Relaxed structures from a DFT study of the aqueous cleavage of the Si-O bond of Si(OH)3-OSi(OH)3 (a cluster model of SiO2) by acid hydrolysis with H3O⁺; 2 further explicit waters

They can include metastable forms and fragments. Learned potentials proposed many of the starting structures.

The reactants' complex (13 H, 10 O and 2 Si atoms, charge +1, singlet), relaxed in B3LYP-D4 in a continuum of water:
25
pbc="F F F"
O -2.403 -0.405 -0.074
Si -1.768 1.012 0.488
O -1.223 0.919 2.011
O -2.953 2.122 0.404
O -0.556 1.318 -0.547
Si 0.872 1.226 -1.283
O 0.807 -0.183 -2.136
O 1.2 2.495 -2.241
O 2.001 1.197 -0.1
O 1.197 -0.307 2.099
O 0.588 -2.723 1.022
O -0.65 -2.136 -1.058
H -3.179 -0.787 0.365
H -0.352 0.468 2.164
H -2.86 2.961 0.88
H 1.519 -0.416 -2.753
H 0.715 2.616 -3.073
H 2.945 1.252 -0.316
H 0.874 -1.872 1.448
H 1.737 -0.268 2.904
H 1.671 0.227 1.422
H 1.4 -3.226 0.853
H -0.1 -2.417 -0.188
H -0.067 -1.497 -1.567
H -1.416 -1.576 -0.725

The products' complex (13 H, 10 O and 2 Si atoms, charge +1, singlet), relaxed in B3LYP-D4 in a continuum of water:
25
pbc="F F F"
O 2.695 -2.383 1.027
Si 1.315 -1.63 0.609
O 0.245 -2.732 0.084
O 0.806 -0.798 1.943
O 1.481 -0.486 -0.548
Si -1.989 0.12 -1.294
O -2.034 -1.282 -0.442
O -0.631 0.077 -2.176
O -3.273 0.382 -2.254
O -0.078 1.624 1.576
O -2.019 1.331 -0.168
O 1.997 2.136 0.108
H 3.087 -3.042 0.433
H -0.638 -2.372 -0.166
H 0.695 -1.248 2.796
H -2.697 -1.404 0.256
H 0.206 -0.141 -1.697
H -3.386 -0.131 -3.069
H 2.805 2.412 0.572
H 0.193 0.682 1.83
H -0.858 1.538 0.936
H -2.341 2.209 -0.429
H 0.709 1.969 1.031
H 1.814 0.417 -0.324
H 1.896 2.753 -0.636

An intermediate (13 H, 10 O and 2 Si atoms, charge +1, singlet), relaxed in B3LYP-D4 in a continuum of water:
25
pbc="F F F"
O -2.041 -2.449 0.031
Si -0.506 -1.954 -0.15
O 0.331 -2.263 1.196
O 0.148 -2.651 -1.461
O -0.55 -0.273 -0.361
Si 0.804 0.9 -0.687
O 1.734 -0.339 -1.248
O 0.987 1.422 0.847
O -0.145 1.73 -1.735
O -2.716 0.881 0.019
O 2.274 2.215 -1.092
O 0.101 -0.172 2.901
H -2.648 -2.443 -0.726
H 0.277 -1.593 1.925
H 0.953 -2.204 -1.782
H 2.672 -0.185 -1.428
H 0.601 0.89 1.582
H 0.162 2.597 -2.037
H -1.495 0.199 -0.21
H -3.252 0.923 -0.791
H -3.267 0.411 0.668
H 2.972 2.306 -0.42
H 2.712 2.21 -1.961
H 0.687 -0.123 3.674
H -0.795 -0.032 3.248
